Relaxed structures from a DFT study of P2 adsorbed on Ni/Si-terminated NiSi(111)

They can include metastable forms and reference structures, such as a clean host or a free molecule. Learned potentials proposed many of the starting structures, and made any amorphous part.

A slab (Ni42P2Si48), relaxed in rev-vdW-DF2 with the first 51 atoms held:
92
Lattice="12.2077 0 0 -3.6401 9.4845 0 0 0 22.5" pbc="T T F"
Si 10.925 0.632 6
Si 5.643 3.794 6
Si 0.36 6.955 6
Ni 10.224 2.833 6.214
Ni 4.942 5.995 6.214
Ni -0.341 9.156 6.214
Si 5.426 0.475 6.349
Si 0.144 3.637 6.349
Si 7.069 6.798 6.349
Si 1.746 1.488 6.425
Si 8.671 4.65 6.425
Si 3.389 7.811 6.425
Ni 3.874 2.291 6.56
Ni -1.409 5.453 6.56
Ni 5.516 8.614 6.56
Si 8.455 1.331 6.774
Si 3.172 4.492 6.774
Si -2.11 7.654 6.774
Ni 6.365 2.25 7.511
Ni 1.083 5.412 7.511
Ni 8.008 8.573 7.511
Ni -0.119 1.743 7.78
Ni 6.806 4.905 7.78
Ni 1.523 8.066 7.78
Si 9.998 2.662 8.517
Si 4.716 5.824 8.517
Si -0.567 8.985 8.517
Ni 2.372 1.702 8.731
Ni 9.297 4.863 8.731
Ni 4.015 8.025 8.731
Si 6.102 0.357 8.942
Si 4.499 2.505 8.866
Si 0.82 3.518 8.942
Si -0.783 5.667 8.866
Si 7.745 6.68 8.942
Si 6.142 8.828 8.866
Ni 8.229 1.16 9.077
Ni 2.947 4.321 9.077
Ni -2.336 7.483 9.077
Si 0.603 0.2 9.291
Si 7.528 3.361 9.291
Si 2.246 6.522 9.291
Ni 10.721 1.119 10.028
Ni 5.438 4.28 10.028
Ni 0.156 7.441 10.028
Ni 4.236 0.612 10.297
Ni -1.046 3.773 10.297
Ni 5.879 6.934 10.297
Si 2.147 1.531 11.033
Si 9.072 4.692 11.033
Si 3.789 7.854 11.033
Ni 6.726 0.561 11.226
Ni 1.44 3.728 11.23
Ni 8.366 6.872 11.237
Si 8.852 1.353 11.413
Si 3.579 4.51 11.417
Si -1.704 7.67 11.416
Si 5.174 2.365 11.488
Si -0.114 5.539 11.475
Si 6.806 8.687 11.467
Ni 0.381 0 11.566
Ni 7.308 3.176 11.582
Ni 2.018 6.329 11.578
Si -0.295 2.228 11.808
Si 6.585 5.396 11.788
Si 1.335 8.553 11.793
Ni 9.762 3.127 12.538
Ni -0.792 9.461 12.537
Ni 4.463 6.307 12.553
Ni 3.287 2.624 12.85
Ni -2.021 5.785 12.851
Ni 4.933 8.948 12.855
Si 6.554 0.274 13.639
Si 1.254 3.469 13.62
Si 8.166 6.594 13.633
Ni 5.768 2.548 13.699
Ni 0.423 5.691 13.707
Ni 7.384 8.828 13.688
Si 0.953 0.024 13.933
Si 2.554 6.394 13.939
Si 9.587 1.194 14.027
Ni -0.441 1.846 14.039
Si 7.901 3.45 13.963
Si 4.184 4.399 14.041
Ni 6.351 5.094 13.977
Si -1.075 7.563 14.028
Ni 1.121 8.197 13.978
Si 4.227 0.935 14.202
Si -1.149 4.133 14.237
Si 5.81 7.285 14.239
P 8.648 2.273 15.797
P 10.838 2.817 16.019

A slab (Ni42P2Si48), relaxed in rev-vdW-DF2 with the first 51 atoms held:
92
Lattice="12.2077 0 0 -3.6401 9.4845 0 0 0 22.5" pbc="T T F"
Si 10.925 0.632 6
Si 5.643 3.794 6
Si 0.36 6.955 6
Ni 10.224 2.833 6.214
Ni 4.942 5.995 6.214
Ni -0.341 9.156 6.214
Si 5.426 0.475 6.349
Si 0.144 3.637 6.349
Si 7.069 6.798 6.349
Si 1.746 1.488 6.425
Si 8.671 4.65 6.425
Si 3.389 7.811 6.425
Ni 3.874 2.291 6.56
Ni -1.409 5.453 6.56
Ni 5.516 8.614 6.56
Si 8.455 1.331 6.774
Si 3.172 4.492 6.774
Si -2.11 7.654 6.774
Ni 6.365 2.25 7.511
Ni 1.083 5.412 7.511
Ni 8.008 8.573 7.511
Ni -0.119 1.743 7.78
Ni 6.806 4.905 7.78
Ni 1.523 8.066 7.78
Si 9.998 2.662 8.517
Si 4.716 5.824 8.517
Si -0.567 8.985 8.517
Ni 2.372 1.702 8.731
Ni 9.297 4.863 8.731
Ni 4.015 8.025 8.731
Si 6.102 0.357 8.942
Si 4.499 2.505 8.866
Si 0.82 3.518 8.942
Si -0.783 5.667 8.866
Si 7.745 6.68 8.942
Si 6.142 8.828 8.866
Ni 8.229 1.16 9.077
Ni 2.947 4.321 9.077
Ni -2.336 7.483 9.077
Si 0.603 0.2 9.291
Si 7.528 3.361 9.291
Si 2.246 6.522 9.291
Ni 10.721 1.119 10.028
Ni 5.438 4.28 10.028
Ni 0.156 7.441 10.028
Ni 4.236 0.612 10.297
Ni -1.046 3.773 10.297
Ni 5.879 6.934 10.297
Si 2.147 1.531 11.033
Si 9.072 4.692 11.033
Si 3.789 7.854 11.033
Ni 6.727 0.547 11.236
Ni 1.441 3.726 11.268
Ni 8.358 6.886 11.261
Si 8.864 1.335 11.414
Si 3.587 4.507 11.397
Si -1.715 7.667 11.423
Si 5.195 2.37 11.458
Si -0.125 5.551 11.47
Si 6.798 8.694 11.463
Ni 0.377 0.03 11.608
Ni 7.319 3.158 11.575
Ni 2.019 6.323 11.579
Si -0.305 2.241 11.743
Si 6.602 5.377 11.795
Si 1.315 8.543 11.793
Ni 9.77 3.127 12.546
Ni 4.474 6.287 12.552
Ni -0.811 9.452 12.551
Ni 3.308 2.595 12.78
Ni -1.998 5.775 12.869
Ni 4.921 8.933 12.876
Si 6.523 0.258 13.63
Ni 5.714 2.497 13.701
Si 1.44 3.607 13.738
Ni 0.432 5.67 13.725
Si 8.179 6.52 13.652
Ni 7.38 8.742 13.66
Ni -0.609 1.735 13.862
Si 7.852 3.199 13.94
Si 2.574 6.383 13.935
Si 4.201 4.37 14.006
Ni 6.401 4.989 13.986
Si -1.072 7.551 14.042
Ni 1.122 8.173 13.983
Si -2.698 9.454 14.024
Si 9.431 1.239 14.067
Si 4.169 0.908 14.226
Si -1.1 4.065 14.211
Si 5.836 7.202 14.23
P 1.044 2.052 15.41
P 11.114 2.591 15.973

A slab (Ni42P2Si48), relaxed in rev-vdW-DF2 with the first 51 atoms held:
92
Lattice="12.2077 0 0 -3.6401 9.4845 0 0 0 22.5" pbc="T T F"
Si 10.925 0.632 6
Si 5.643 3.794 6
Si 0.36 6.955 6
Ni 10.224 2.833 6.214
Ni 4.942 5.995 6.214
Ni -0.341 9.156 6.214
Si 5.426 0.475 6.349
Si 0.144 3.637 6.349
Si 7.069 6.798 6.349
Si 1.746 1.488 6.425
Si 8.671 4.65 6.425
Si 3.389 7.811 6.425
Ni 3.874 2.291 6.56
Ni -1.409 5.453 6.56
Ni 5.516 8.614 6.56
Si 8.455 1.331 6.774
Si 3.172 4.492 6.774
Si -2.11 7.654 6.774
Ni 6.365 2.25 7.511
Ni 1.083 5.412 7.511
Ni 8.008 8.573 7.511
Ni -0.119 1.743 7.78
Ni 6.806 4.905 7.78
Ni 1.523 8.066 7.78
Si 9.998 2.662 8.517
Si 4.716 5.824 8.517
Si -0.567 8.985 8.517
Ni 2.372 1.702 8.731
Ni 9.297 4.863 8.731
Ni 4.015 8.025 8.731
Si 6.102 0.357 8.942
Si 4.499 2.505 8.866
Si 0.82 3.518 8.942
Si -0.783 5.667 8.866
Si 7.745 6.68 8.942
Si 6.142 8.828 8.866
Ni 8.229 1.16 9.077
Ni 2.947 4.321 9.077
Ni -2.336 7.483 9.077
Si 0.603 0.2 9.291
Si 7.528 3.361 9.291
Si 2.246 6.522 9.291
Ni 10.721 1.119 10.028
Ni 5.438 4.28 10.028
Ni 0.156 7.441 10.028
Ni 4.236 0.612 10.297
Ni -1.046 3.773 10.297
Ni 5.879 6.934 10.297
Si 2.147 1.531 11.033
Si 9.072 4.692 11.033
Si 3.789 7.854 11.033
Ni 1.445 3.709 11.236
Ni 6.715 0.563 11.261
Ni 8.365 6.887 11.269
Si 8.85 1.346 11.423
Si 3.582 4.498 11.414
Si -1.696 7.67 11.396
Si 5.155 2.371 11.463
Si -0.088 5.531 11.458
Si 6.8 8.713 11.47
Ni 0.375 0.001 11.579
Ni 7.302 3.192 11.607
Ni 2.036 6.32 11.575
Si 6.619 5.403 11.746
Si -0.328 2.22 11.793
Si 1.319 8.539 11.795
Ni 4.487 6.29 12.547
Ni 9.753 3.131 12.551
Ni -0.81 9.45 12.553
Ni -1.974 5.758 12.778
Ni 3.277 2.611 12.875
Ni 4.925 8.938 12.869
Si 1.239 3.424 13.629
Si 6.535 0.202 13.651
Ni 5.737 2.423 13.66
Ni 0.43 5.663 13.701
Si 8.372 6.779 13.738
Ni 7.355 8.836 13.724
Si 0.929 0.065 13.934
Ni 6.313 4.902 13.867
Si 2.568 6.366 13.94
Si 9.49 1.231 14.042
Ni -0.523 1.854 13.984
Si 7.865 3.136 14.023
Si -1.085 7.534 14.006
Ni 1.115 8.155 13.986
Si 4.145 4.403 14.064
Si 4.192 0.883 14.231
Si -1.115 4.073 14.227
Si 5.825 7.23 14.211
P 7.972 5.223 15.409
P 5.84 5.764 15.977

A slab (Ni42P2Si48), relaxed in rev-vdW-DF2 with the first 51 atoms held:
92
Lattice="12.2077 0 0 -3.6401 9.4845 0 0 0 22.5" pbc="T T F"
Si 10.925 0.632 6
Si 5.643 3.794 6
Si 0.36 6.955 6
Ni 10.224 2.833 6.214
Ni 4.942 5.995 6.214
Ni -0.341 9.156 6.214
Si 5.426 0.475 6.349
Si 0.144 3.637 6.349
Si 7.069 6.798 6.349
Si 1.746 1.488 6.425
Si 8.671 4.65 6.425
Si 3.389 7.811 6.425
Ni 3.874 2.291 6.56
Ni -1.409 5.453 6.56
Ni 5.516 8.614 6.56
Si 8.455 1.331 6.774
Si 3.172 4.492 6.774
Si -2.11 7.654 6.774
Ni 6.365 2.25 7.511
Ni 1.083 5.412 7.511
Ni 8.008 8.573 7.511
Ni -0.119 1.743 7.78
Ni 6.806 4.905 7.78
Ni 1.523 8.066 7.78
Si 9.998 2.662 8.517
Si 4.716 5.824 8.517
Si -0.567 8.985 8.517
Ni 2.372 1.702 8.731
Ni 9.297 4.863 8.731
Ni 4.015 8.025 8.731
Si 6.102 0.357 8.942
Si 4.499 2.505 8.866
Si 0.82 3.518 8.942
Si -0.783 5.667 8.866
Si 7.745 6.68 8.942
Si 6.142 8.828 8.866
Ni 8.229 1.16 9.077
Ni 2.947 4.321 9.077
Ni -2.336 7.483 9.077
Si 0.603 0.2 9.291
Si 7.528 3.361 9.291
Si 2.246 6.522 9.291
Ni 10.721 1.119 10.028
Ni 5.438 4.28 10.028
Ni 0.156 7.441 10.028
Ni 4.236 0.612 10.297
Ni -1.046 3.773 10.297
Ni 5.879 6.934 10.297
Si 2.147 1.531 11.033
Si 9.072 4.692 11.033
Si 3.789 7.854 11.033
Ni 1.441 3.729 11.22
Ni 6.715 0.547 11.25
Ni 8.349 6.886 11.251
Si 8.855 1.375 11.426
Si 3.575 4.507 11.398
Si -1.713 7.667 11.402
Si 5.169 2.371 11.486
Si -0.106 5.532 11.476
Si 6.801 8.707 11.455
Ni 0.385 0.011 11.574
Ni 7.3 3.166 11.571
Ni 2.032 6.354 11.618
Si -0.318 2.232 11.796
Si 6.609 5.378 11.802
Si 1.294 8.541 11.819
Ni 9.78 3.178 12.546
Ni 4.498 6.284 12.53
Ni -0.8 9.458 12.542
Ni 3.28 2.618 12.825
Ni -1.995 5.783 12.846
Ni 4.911 8.981 12.818
Si 6.463 0.359 13.644
Si 1.264 3.47 13.606
Si 8.177 6.625 13.65
Ni 7.38 8.859 13.638
Ni 5.717 2.55 13.744
Ni 0.417 5.7 13.7
Si 0.932 0.071 13.942
Si 7.86 3.255 13.919
Ni -0.481 1.886 13.998
Si 4.231 4.373 14.022
Ni 6.407 5.083 14.016
Si 2.601 6.165 14.013
Si -1.142 7.581 14.017
Ni 1.019 8.3 14.046
Si 9.54 1.298 14.101
Si 5.778 7.313 14.225
Si 4.078 1.009 14.295
Si -1.097 4.081 14.256
P 4.414 8.942 15.229
P 2.476 7.724 15.628

A slab (Ni42P2Si48), relaxed in rev-vdW-DF2 with the first 51 atoms held:
92
Lattice="12.2077 0 0 -3.6401 9.4845 0 0 0 22.5" pbc="T T F"
Si 10.925 0.632 6
Si 5.643 3.794 6
Si 0.36 6.955 6
Ni 10.224 2.833 6.214
Ni 4.942 5.995 6.214
Ni -0.341 9.156 6.214
Si 5.426 0.475 6.349
Si 0.144 3.637 6.349
Si 7.069 6.798 6.349
Si 1.746 1.488 6.425
Si 8.671 4.65 6.425
Si 3.389 7.811 6.425
Ni 3.874 2.291 6.56
Ni -1.409 5.453 6.56
Ni 5.516 8.614 6.56
Si 8.455 1.331 6.774
Si 3.172 4.492 6.774
Si -2.11 7.654 6.774
Ni 6.365 2.25 7.511
Ni 1.083 5.412 7.511
Ni 8.008 8.573 7.511
Ni -0.119 1.743 7.78
Ni 6.806 4.905 7.78
Ni 1.523 8.066 7.78
Si 9.998 2.662 8.517
Si 4.716 5.824 8.517
Si -0.567 8.985 8.517
Ni 2.372 1.702 8.731
Ni 9.297 4.863 8.731
Ni 4.015 8.025 8.731
Si 6.102 0.357 8.942
Si 4.499 2.505 8.866
Si 0.82 3.518 8.942
Si -0.783 5.667 8.866
Si 7.745 6.68 8.942
Si 6.142 8.828 8.866
Ni 8.229 1.16 9.077
Ni 2.947 4.321 9.077
Ni -2.336 7.483 9.077
Si 0.603 0.2 9.291
Si 7.528 3.361 9.291
Si 2.246 6.522 9.291
Ni 10.721 1.119 10.028
Ni 5.438 4.28 10.028
Ni 0.156 7.441 10.028
Ni 4.236 0.612 10.297
Ni -1.046 3.773 10.297
Ni 5.879 6.934 10.297
Si 2.147 1.531 11.033
Si 9.072 4.692 11.033
Si 3.789 7.854 11.033
Ni 6.745 0.563 11.208
Ni 1.434 3.707 11.231
Ni 8.348 6.88 11.302
Si 8.873 1.351 11.405
Si 3.575 4.479 11.413
Si -0.101 5.533 11.448
Si -1.725 7.665 11.424
Si 5.173 2.356 11.498
Si 6.831 8.692 11.508
Ni 0.394 0.006 11.611
Ni 7.306 3.16 11.575
Ni 2.037 6.326 11.568
Si -0.349 2.234 11.788
Si 6.601 5.369 11.781
Si 1.355 8.555 11.762
Ni 4.48 6.279 12.512
Ni -0.79 9.441 12.541
Ni 9.741 3.147 12.559
Ni -1.968 5.765 12.826
Ni 4.931 8.955 12.841
Ni 3.264 2.581 12.863
Si 6.566 0.328 13.609
Si 1.244 3.432 13.625
Ni 5.69 2.533 13.734
Ni 0.482 5.669 13.672
Ni 7.34 8.955 13.787
Si 0.966 0.396 13.934
Si 7.815 3.235 13.948
Si 8.312 6.225 13.905
Ni 1.234 8.174 13.937
Si 9.435 1.27 14.046
Ni -0.605 1.989 13.985
Si 4.172 4.387 14.035
Ni 6.363 5.017 13.976
Si 2.604 6.321 13.957
Si -0.932 7.486 13.973
Si 5.844 7.237 14.13
Si 4.207 0.877 14.251
Si -1.108 4.162 14.273
P 8.172 7.77 15.545
P -1.938 8.615 15.68
